Relaxed structures: Pm-3n V3Sn(111) on R-3m CsICl2(01-12)

3 cells of V3Sn(111) on 4 of CsICl2(01-12), with [11-2] along [2-1-10]; the film is strained by +4.2% and +3.3% in the plane and −4.6% along its normal. The learned potential PET-MAD placed the film on the substrate, for up to three pairs of terminations. DFT then relaxed up to 6 Å on each side of the interface, with the rest of the substrate held and the rest of the film rigid, and the same atoms of each slab alone.

The interface (40 Cl, 20 Cs, 20 I, 27 Sn and 81 V atoms), relaxed in r2SCAN+rVV10:
188
Lattice="0 12.4725 0 -10.8871 -6.2363 0 0 0 48" pbc="T T F"
Cl -9.669 -3.122 7.399
Cl -9.669 3.114 7.399
Cl -4.225 3.114 7.399
Cl -4.225 9.35 7.399
I -6.113 -3.116 9.064
I -6.113 3.12 9.064
I -0.669 3.12 9.064
I -0.669 9.356 9.064
Cs -8.837 0.006 9.232
Cs -3.393 0.006 9.232
Cs -8.837 6.242 9.232
Cs -3.393 6.242 9.232
Cl -8.033 -3.114 10.815
Cl -8.033 3.122 10.815
Cl -2.59 3.122 10.815
Cl -2.59 9.359 10.815
Cl -6.081 0.005 11.527
Cl -0.637 0.005 11.527
Cl -6.081 6.242 11.527
Cl -0.637 6.242 11.527
Cs -10.717 -3.118 13.228
I -7.995 0 13.228
I -2.551 0 13.228
Cs -10.717 3.118 13.228
Cs -5.273 3.118 13.228
I -7.995 6.236 13.228
I -2.551 6.236 13.228
Cs -5.273 9.354 13.228
Cl -9.909 0 14.916
Cl -4.465 0 14.916
Cl -9.909 6.236 14.916
Cl -4.465 6.236 14.916
Cl -7.952 -3.118 15.591
Cl -7.952 3.118 15.591
Cl -2.509 3.118 15.591
Cl -2.509 9.354 15.591
I -9.866 -3.118 17.278
Cs -7.144 0 17.278
Cs -1.701 0 17.278
I -9.866 3.118 17.278
I -4.423 3.118 17.278
Cs -7.144 6.236 17.278
Cs -1.701 6.236 17.278
I -4.423 9.354 17.278
Cl -6.337 -3.118 18.966
Cl -6.337 3.118 18.966
Cl -0.893 3.118 18.966
Cl -0.893 9.354 18.966
Cl -9.824 0 19.641
Cl -4.38 0 19.641
Cl -9.824 6.236 19.641
Cl -4.38 6.236 19.641
Cs -9.016 -3.118 21.329
I -6.294 0 21.329
I -0.85 0 21.329
Cs -9.016 3.118 21.329
Cs -3.572 3.118 21.329
I -6.294 6.236 21.329
I -0.85 6.236 21.329
Cs -3.572 9.354 21.329
Cl -8.235 -0.127 23.01
Cl -8.202 6.366 23.036
Cl -2.742 -0.088 23.08
Cl -2.719 6.317 23.087
Cl -0.553 3.085 23.724
Cl -5.804 -3.121 23.812
Cl -5.019 3.182 24.358
Cl -10.102 3.026 24.52
I -7.54 3.112 24.62
Cs -10.885 -6.05 25.213
Cs -5.261 6.486 25.237
Cs -5.491 -0.256 25.277
Cs -0.019 5.896 25.266
I -1.901 9.356 26.748
I -2.871 2.341 26.862
I -7.941 -3.819 26.986
Cl -9.331 2.827 27.919
Cl -5.954 3.955 27.908
Cl -4.761 -1.793 28.61
Cl -0.442 4.415 28.707
V -3.776 3.861 29.12
V -0.213 10.004 29.113
V -9.472 -4.112 29.246
V -7.101 -2.445 29.243
V -3.107 1.207 29.244
V -2.231 8.434 29.219
V -10.403 1.03 29.332
V -5.891 2.085 29.332
V -6.987 7.316 29.262
Sn -7.814 0.169 29.584
Sn -0.571 0.222 29.579
Sn -4.242 6.578 29.559
V -5.056 -0.108 30.338
V -8.997 2.778 30.334
V -1.643 2.866 30.321
V -5.915 4.338 30.347
V -1.486 6.121 30.329
V -9.563 -1.9 30.4
V -8.729 6.232 30.433
V -5.33 9.086 30.41
V -2.347 10.55 30.442
Sn -4.203 2.386 31.34
Sn -0.646 8.578 31.338
Sn -7.881 -3.832 31.382
V -6.949 1.889 31.625
V -10.61 -4.35 31.713
V -9.73 0.264 31.67
V -2.473 0.251 31.711
V -10.544 4.906 31.698
V -3.281 4.985 31.681
V -6.117 6.486 31.685
V -3.358 8.12 31.731
V -6.904 -1.297 31.773
Sn -4.25 -1.788 32.427
Sn -7.869 4.41 32.374
Sn -0.625 4.443 32.403
V -5.228 0.689 33.146
V -9.565 2.379 33.143
V -5.238 4.052 33.141
V -8.861 6.891 33.133
V -1.618 6.907 33.143
V -1.599 10.282 33.115
V -8.877 -2.156 33.162
V -2.279 2.357 33.158
V -5.908 8.61 33.167
Sn -7.877 0.311 33.779
Sn -0.615 0.275 33.784
Sn -4.257 6.517 33.787
V -10.557 -3.418 34.471
V -6.143 -1.793 34.47
V -10.556 -0.162 34.468
V -3.298 -0.162 34.468
V -6.928 2.818 34.471
V -9.772 4.443 34.47
V -2.514 4.443 34.47
V -6.927 6.075 34.468
V -3.299 9.055 34.471
Sn -7.883 -3.869 35.149
Sn -4.254 2.367 35.149
Sn -0.625 8.603 35.149
V -8.856 -1.372 35.761
V -5.948 0.289 35.758
V -8.856 1.955 35.752
V -1.598 1.955 35.752
V -5.227 4.864 35.761
V -9.577 6.526 35.758
V -2.319 6.526 35.758
V -5.227 8.191 35.752
V -1.598 11.1 35.761
Sn -4.252 -1.789 36.499
Sn -7.881 4.447 36.499
Sn -0.623 4.447 36.499
V -9.745 -3.836 37.236
V -6.922 -2.273 37.234
V -10.592 0.753 37.237
V -3.334 0.753 37.237
V -6.116 2.401 37.236
V -10.551 3.963 37.234
V -3.293 3.963 37.234
V -6.963 6.989 37.237
V -2.487 8.637 37.236
Sn -7.881 0.295 37.658
Sn -0.623 0.295 37.658
Sn -4.252 6.531 37.658
V -9.647 -1.675 38.569
V -5.285 -0.227 38.557
V -8.732 2.791 38.568
V -1.474 2.791 38.568
V -6.018 4.561 38.569
V -8.914 6.009 38.557
V -1.656 6.009 38.557
V -5.103 9.027 38.568
V -2.389 10.797 38.569
Sn -7.884 -3.866 39.343
Sn -4.255 2.37 39.343
Sn -0.626 8.607 39.343
V -10.59 -4.317 39.62
V -6.91 -1.306 39.617
V -9.755 0.263 39.62
V -2.497 0.263 39.62
V -6.961 1.919 39.62
V -10.539 4.93 39.617
V -3.281 4.93 39.617
V -6.126 6.499 39.62
V -3.332 8.155 39.62
Sn -4.264 -1.781 40.658
Sn -7.893 4.455 40.658
Sn -0.635 4.455 40.658

The strained slab of Pm-3n V3Sn(111) alone (27 Sn and 81 V atoms), relaxed in r2SCAN+rVV10:
108
Lattice="0 12.4725 0 -10.8871 -6.2363 0 0 0 25.6" pbc="T T F"
V -9.321 -4.105 7.071
V -7.212 -2.453 7.069
V -3.465 0.612 7.149
V -10.438 1.213 7.058
V -6.033 2.639 7.149
V -2.962 3.832 7.143
V -6.828 7.381 7.069
V -2.003 8.315 7.059
V -0.018 9.992 7.052
Sn -0.619 0.274 7.316
Sn -7.747 0.357 7.317
Sn -4.112 6.444 7.319
V -4.87 -0.127 8.133
V -1.634 2.996 8.128
V -5.984 4.215 8.13
V -9.442 -1.957 8.245
V -8.919 2.883 8.242
V -8.638 6.202 8.234
V -1.332 6.182 8.242
V -5.29 9.057 8.242
V -2.226 10.49 8.256
Sn -4.159 2.366 9.11
Sn -7.788 -3.883 9.228
Sn -0.527 8.592 9.256
V -10.503 -4.336 9.417
V -6.823 -1.308 9.422
V -6.021 6.486 9.421
V -9.626 0.263 9.483
V -10.47 4.942 9.485
V -3.247 8.114 9.483
V -2.414 0.23 9.553
V -6.887 1.927 9.558
V -3.167 4.929 9.566
Sn -4.17 -1.81 10.245
Sn -0.514 4.436 10.245
Sn -7.795 4.455 10.247
V -8.782 -2.175 10.956
V -5.113 0.7 10.988
V -9.423 2.36 10.997
V -2.243 2.377 10.993
V -5.141 4.007 10.988
V -8.787 6.897 10.965
V -1.541 6.88 10.996
V -5.818 8.599 10.963
V -1.533 10.317 10.988
Sn -7.769 0.268 11.588
Sn -0.529 0.309 11.585
Sn -4.185 6.513 11.589
V -10.468 -3.42 12.292
V -6.053 -1.796 12.291
V -10.467 -0.164 12.289
V -3.209 -0.164 12.289
V -6.839 2.816 12.292
V -9.682 4.441 12.291
V -2.424 4.441 12.291
V -6.838 6.072 12.289
V -3.21 9.052 12.292
Sn -7.793 -3.871 12.97
Sn -4.164 2.365 12.97
Sn -0.535 8.601 12.97
V -8.766 -1.375 13.582
V -5.858 0.287 13.579
V -8.766 1.953 13.573
V -1.508 1.953 13.573
V -5.137 4.861 13.582
V -9.487 6.523 13.579
V -2.229 6.523 13.579
V -5.137 8.189 13.573
V -1.508 11.098 13.582
Sn -4.163 -1.792 14.32
Sn -7.792 4.444 14.32
Sn -0.534 4.445 14.32
V -9.656 -3.838 15.057
V -6.832 -2.275 15.055
V -10.502 0.751 15.058
V -3.244 0.751 15.058
V -6.027 2.398 15.057
V -10.461 3.961 15.055
V -3.203 3.961 15.055
V -6.873 6.987 15.058
V -2.398 8.634 15.057
Sn -7.792 0.292 15.479
Sn -0.534 0.292 15.479
Sn -4.163 6.529 15.479
V -9.558 -1.678 16.39
V -5.196 -0.23 16.378
V -8.643 2.788 16.389
V -1.385 2.788 16.389
V -5.929 4.559 16.39
V -8.825 6.007 16.378
V -1.566 6.007 16.378
V -5.014 9.024 16.389
V -2.3 10.795 16.39
Sn -7.794 -3.868 17.164
Sn -4.165 2.368 17.164
Sn -0.536 8.604 17.164
V -10.501 -4.32 17.441
V -6.82 -1.308 17.438
V -9.666 0.26 17.441
V -2.408 0.26 17.441
V -6.872 1.917 17.441
V -10.449 4.928 17.438
V -3.191 4.928 17.438
V -6.037 6.496 17.441
V -3.243 8.153 17.441
Sn -4.175 -1.783 18.479
Sn -7.803 4.453 18.479
Sn -0.545 4.453 18.479

The interface (40 Cl, 20 Cs, 20 I, 27 Sn and 81 V atoms), relaxed in r2SCAN+rVV10:
188
Lattice="0 12.4725 0 -10.8871 -6.2363 0 0 0 48" pbc="T T F"
Cl -9.669 -3.122 7.456
Cl -9.669 3.114 7.456
Cl -4.225 3.114 7.456
Cl -4.225 9.35 7.456
I -6.113 -3.116 9.121
I -6.113 3.12 9.121
I -0.669 3.12 9.121
I -0.669 9.356 9.121
Cs -8.837 0.006 9.289
Cs -3.393 0.006 9.289
Cs -8.837 6.242 9.289
Cs -3.393 6.242 9.289
Cl -8.033 -3.114 10.872
Cl -8.033 3.122 10.872
Cl -2.59 3.122 10.872
Cl -2.59 9.359 10.872
Cl -6.081 0.005 11.584
Cl -0.637 0.005 11.584
Cl -6.081 6.242 11.584
Cl -0.637 6.242 11.584
Cs -10.717 -3.118 13.285
I -7.995 0 13.285
I -2.551 0 13.285
Cs -10.717 3.118 13.285
Cs -5.273 3.118 13.285
I -7.995 6.236 13.285
I -2.551 6.236 13.285
Cs -5.273 9.354 13.285
Cl -9.909 0 14.973
Cl -4.465 0 14.973
Cl -9.909 6.236 14.973
Cl -4.465 6.236 14.973
Cl -7.952 -3.118 15.648
Cl -7.952 3.118 15.648
Cl -2.509 3.118 15.648
Cl -2.509 9.354 15.648
I -9.866 -3.118 17.336
Cs -7.144 0 17.336
Cs -1.701 0 17.336
I -9.866 3.118 17.336
I -4.423 3.118 17.336
Cs -7.144 6.236 17.336
Cs -1.701 6.236 17.336
I -4.423 9.354 17.336
Cl -6.337 -3.118 19.024
Cl -6.337 3.118 19.024
Cl -0.893 3.118 19.024
Cl -0.893 9.354 19.024
Cl -9.824 0 19.698
Cl -4.38 0 19.698
Cl -9.824 6.236 19.698
Cl -4.38 6.236 19.698
Cs -9.016 -3.118 21.386
I -6.294 0 21.386
I -0.85 0 21.386
Cs -9.016 3.118 21.386
Cs -3.572 3.118 21.386
I -6.294 6.236 21.386
I -0.85 6.236 21.386
Cs -3.572 9.354 21.386
Cl -2.805 -0.081 23.048
Cl -8.209 0.117 23.112
Cl -8.168 6.127 23.148
Cl -2.786 6.279 23.055
Cl -6.121 -3.074 23.683
Cl -0.544 9.31 23.75
Cl -10.231 -3.189 24.639
Cl -4.473 3.125 24.796
I -1.885 3.073 24.787
Cs -5.516 -0.236 25.233
Cs -5.36 6.599 25.209
Cs -0.037 6.497 25.263
Cs -0.08 12.101 25.288
I -7.369 3.551 27.387
I -3.559 9.719 27.377
I -8.209 7.679 27.483
Cl -0.193 3.985 27.863
Cl -6.721 -1.931 28.419
Cl -3.297 4.013 28.443
Cl -10.554 4.031 28.48
Sn -10.133 -0.051 29.38
Sn -2.865 -0.098 29.361
Sn -6.551 6.042 29.428
V -4.903 -2.35 29.914
V -8.611 3.849 29.931
V -1.318 3.938 29.91
V -7.559 -3.582 30.002
V -3.8 5.556 30.15
V -7.43 -0.595 30.162
V -3.898 2.514 30.198
V -0.285 8.745 30.218
V -0.148 11.831 30.162
Sn -10.219 -4.257 30.6
Sn -6.573 1.97 30.591
Sn -2.974 8.172 30.587
V -4.834 -0.212 31.237
V -1.235 6.022 31.241
V -9.162 -1.73 31.347
V -2.006 1.588 31.329
V -8.525 5.99 31.3
V -5.69 7.857 31.268
V -9.252 1.611 31.372
V -5.513 4.443 31.418
V -1.926 10.711 31.359
Sn -6.544 -2.183 32.139
Sn -10.198 4.048 32.194
Sn -2.887 4.049 32.182
V -8.331 -4.258 32.623
V -4.675 1.974 32.648
V -1.077 8.208 32.647
V -3.871 9.821 32.645
V -7.528 0.348 32.681
V -0.269 0.364 32.669
V -7.511 3.593 32.663
V -0.22 3.593 32.664
V -3.901 6.58 32.668
Sn -10.221 -0.097 33.342
Sn -2.958 -0.099 33.339
Sn -6.584 6.16 33.325
V -8.499 -2.164 34.048
V -5.594 8.638 34.049
V -5.597 -0.521 34.063
V -9.216 2.388 34.067
V -1.956 2.379 34.076
V -4.874 4.091 34.05
V -9.211 5.727 34.056
V -1.966 5.725 34.079
V -1.258 10.315 34.069
Sn -10.198 -4.25 34.723
Sn -6.569 1.986 34.723
Sn -2.94 8.222 34.723
V -3.891 -1.72 35.405
V -8.305 -0.095 35.404
V -1.047 -0.095 35.404
V -3.892 1.537 35.403
V -7.52 4.517 35.405
V -0.262 4.517 35.405
V -4.676 6.141 35.404
V -7.521 7.773 35.403
V -0.263 7.773 35.403
Sn -6.565 -2.171 36.084
Sn -10.194 4.066 36.084
Sn -2.936 4.066 36.084
V -9.193 -2.547 36.676
V -5.565 0.277 36.654
V -8.563 1.981 36.664
V -1.305 1.981 36.664
V -5.564 3.69 36.676
V -9.194 6.513 36.654
V -1.936 6.513 36.654
V -4.934 8.217 36.664
V -1.935 9.926 36.676
Sn -10.201 -0.105 37.471
Sn -2.943 -0.105 37.471
Sn -6.572 6.131 37.471
V -7.477 -3.78 38.17
V -4.72 -2.158 38.226
V -7.533 -0.62 38.208
V -3.848 2.457 38.17
V -8.349 4.079 38.226
V -1.091 4.079 38.226
V -3.904 5.617 38.208
V -0.219 8.693 38.17
V -0.275 11.853 38.208
Sn -10.204 -4.272 38.416
Sn -6.574 1.964 38.416
Sn -2.945 8.2 38.416
V -9.349 -1.889 39.458
V -4.868 0.095 39.513
V -9.089 1.509 39.455
V -1.831 1.509 39.455
V -5.72 4.347 39.458
V -8.497 6.332 39.513
V -1.239 6.332 39.513
V -5.46 7.746 39.455
V -2.091 10.584 39.458
Sn -6.595 -2.214 40.367
Sn -10.224 4.023 40.367
Sn -2.966 4.023 40.367
V -8.571 -4.282 40.54
V -7.286 0.491 40.541
V -0.028 0.491 40.541
V -4.942 1.955 40.54
V -3.657 6.728 40.541
V -1.313 8.191 40.54
V -7.53 3.224 40.55
V -0.273 3.224 40.55
V -3.901 9.46 40.55

The strained slab of Pm-3n V3Sn(111) alone (27 Sn and 81 V atoms), relaxed in r2SCAN+rVV10:
108
Lattice="0 12.4725 0 -10.8871 -6.2363 0 0 0 25.6" pbc="T T F"
Sn -10.21 -0.115 7.224
Sn -2.952 -0.115 7.224
Sn -6.581 6.121 7.224
V -7.529 -3.749 8.134
V -4.751 -2.226 8.13
V -7.481 -0.617 8.122
V -3.899 2.487 8.134
V -8.38 4.01 8.13
V -1.122 4.01 8.13
V -3.852 5.619 8.122
V -0.271 8.724 8.134
V -0.223 11.855 8.122
Sn -10.209 -4.276 8.433
Sn -6.58 1.961 8.433
Sn -2.951 8.197 8.433
V -9.175 -1.716 9.229
V -4.861 -0.195 9.225
V -9.315 1.569 9.222
V -2.057 1.569 9.222
V -5.546 4.52 9.229
V -8.49 6.042 9.225
V -1.232 6.042 9.225
V -5.686 7.806 9.222
V -1.917 10.757 9.229
Sn -6.579 -2.191 10.113
Sn -10.207 4.045 10.113
Sn -2.95 4.045 10.113
V -8.335 -4.292 10.533
V -7.542 0.367 10.545
V -0.284 0.368 10.545
V -4.706 1.944 10.533
V -7.503 3.588 10.541
V -0.245 3.588 10.541
V -3.913 6.604 10.545
V -1.077 8.181 10.533
V -3.874 9.824 10.541
Sn -10.207 -0.111 11.274
Sn -2.949 -0.111 11.274
Sn -6.578 6.125 11.274
V -8.515 -2.178 11.997
V -5.592 -0.527 11.994
V -9.231 2.373 11.995
V -1.973 2.373 11.995
V -4.886 4.058 11.997
V -9.221 5.709 11.994
V -1.963 5.709 11.994
V -5.602 8.609 11.995
V -1.257 10.295 11.997
Sn -10.204 -4.267 12.643
Sn -6.575 1.969 12.643
Sn -2.946 8.205 12.643
V -3.897 -1.737 13.325
V -8.312 -0.112 13.324
V -1.053 -0.112 13.324
V -3.898 1.52 13.322
V -7.526 4.5 13.325
V -0.268 4.5 13.325
V -4.683 6.124 13.324
V -7.527 7.756 13.322
V -0.269 7.756 13.322
Sn -6.571 -2.188 14.003
Sn -10.2 4.049 14.003
Sn -2.942 4.048 14.003
V -9.199 -2.564 14.596
V -5.571 0.26 14.574
V -8.569 1.964 14.584
V -1.311 1.964 14.584
V -5.57 3.673 14.596
V -9.201 6.496 14.574
V -1.942 6.496 14.574
V -4.94 8.2 14.584
V -1.941 9.909 14.596
Sn -10.208 -0.122 15.39
Sn -2.95 -0.122 15.39
Sn -6.579 6.114 15.39
V -7.483 -3.797 16.089
V -4.726 -2.175 16.145
V -7.539 -0.636 16.127
V -3.854 2.44 16.089
V -8.355 4.061 16.145
V -1.097 4.061 16.145
V -3.91 5.6 16.127
V -0.225 8.676 16.089
V -0.281 11.836 16.127
Sn -10.21 -4.289 16.335
Sn -6.581 1.947 16.335
Sn -2.952 8.183 16.335
V -9.355 -1.906 17.378
V -4.874 0.078 17.433
V -9.095 1.492 17.375
V -1.837 1.492 17.375
V -5.726 4.33 17.378
V -8.503 6.315 17.433
V -1.245 6.315 17.433
V -5.466 7.729 17.375
V -2.097 10.567 17.378
Sn -6.601 -2.231 18.286
Sn -10.23 4.006 18.286
Sn -2.972 4.006 18.286
V -8.577 -4.299 18.459
V -7.293 0.474 18.46
V -0.034 0.474 18.46
V -4.948 1.938 18.459
V -7.537 3.207 18.47
V -0.279 3.207 18.47
V -3.663 6.711 18.46
V -1.319 8.174 18.459
V -3.908 9.443 18.47
